Relaxed crystal structures

Zr2Ni2Sn (P4/mbm), relaxed in PBE:
{"group": "P4/mbm", "cell": {"a": 7.125, "c": 3.423}, "sites": [["Zr", "4g", 0.1694, 0.6694, 0], ["Ni", "4h", 0.3754, 0.8754, 0.5], ["Sn", "2b", 0, 0, 0.5]]}

Zr4Ni5Sn4 (P-43m), relaxed in PBE:
{"group": "P-43m", "cell": {"a": 6.199}, "sites": [["Zr", "4e", 0.2544, 0.2544, 0.2544], ["Sn", "4e", 0.7494, 0.7494, 0.7494], ["Ni", "1a", 0, 0, 0], ["Ni", "1b", 0.5, 0.5, 0.5], ["Ni", "3d", 0.5, 0, 0]]}

Zr4Ni5Sn4 (R3m), relaxed in PBE:
{"group": "R3m", "cell": {"a": 4.38, "c": 42.986}, "sites": [["Zr", "3a", 0, 0, 0], ["Zr", "3a", 0, 0, 0.2519], ["Zr", "3a", 0, 0, 0.4976], ["Zr", "3a", 0, 0, 0.749], ["Ni", "3a", 0, 0, 0.0615], ["Ni", "3a", 0, 0, 0.3132], ["Ni", "3a", 0, 0, 0.5631], ["Ni", "3a", 0, 0, 0.8107], ["Ni", "3a", 0, 0, 0.1896], ["Sn", "3a", 0, 0, 0.1231], ["Sn", "3a", 0, 0, 0.3748], ["Sn", "3a", 0, 0, 0.6256], ["Sn", "3a", 0, 0, 0.8754]]}

Mg2NiSn (P63/mmc), relaxed in PBE:
{"group": "P6_3/mmc", "cell": {"a": 4.476, "c": 9.233}, "sites": [["Sn", "2c", "1/3", "2/3", 0.25], ["Ni", "2b", 0, 0, 0.25], ["Mg", "4f", "1/3", "2/3", 0.5915]]}

ZrNiGe (P63mc), relaxed in PBE:
{"group": "P6_3mc", "cell": {"a": 4.124, "c": 6.569}, "sites": [["Zr", "2a", 0, 0, 0], ["Ge", "2b", "1/3", "2/3", 0.2344], ["Ni", "2b", "1/3", "2/3", 0.8294]]}

ZrNiGe (F-43m), relaxed in PBE:
{"group": "F-43m", "cell": {"a": 5.894}, "sites": [["Zr", "4a", 0, 0, 0], ["Ni", "4c", 0.25, 0.25, 0.25], ["Ge", "4b", 0.5, 0.5, 0.5]]}

ZrNiGe (R3m), relaxed in PBE:
{"group": "R3m", "cell": {"a": 4.138, "c": 30.085}, "sites": [["Zr", "3a", 0, 0, 0.3915], ["Zr", "3a", 0, 0, 0.5016], ["Zr", "3a", 0, 0, 0.6099], ["Ge", "3a", 0, 0, -0.0006], ["Ge", "3a", 0, 0, 0.2199], ["Ge", "3a", 0, 0, 0.7779], ["Ni", "3a", 0, 0, 0.1329], ["Ni", "3a", 0, 0, 0.6932], ["Ni", "3a", 0, 0, 0.9099]]}

ZrNiGe (P63mc), relaxed in PBE:
{"group": "P6_3mc", "cell": {"a": 4.142, "c": 13.492}, "sites": [["Zr", "2b", "1/3", "2/3", 0.631], ["Zr", "2b", "1/3", "2/3", 0.8752], ["Ge", "2a", 0, 0, 0.0006], ["Ge", "2b", "1/3", "2/3", 0.25], ["Ni", "2a", 0, 0, 0.3025], ["Ni", "2b", "1/3", "2/3", 0.0615]]}
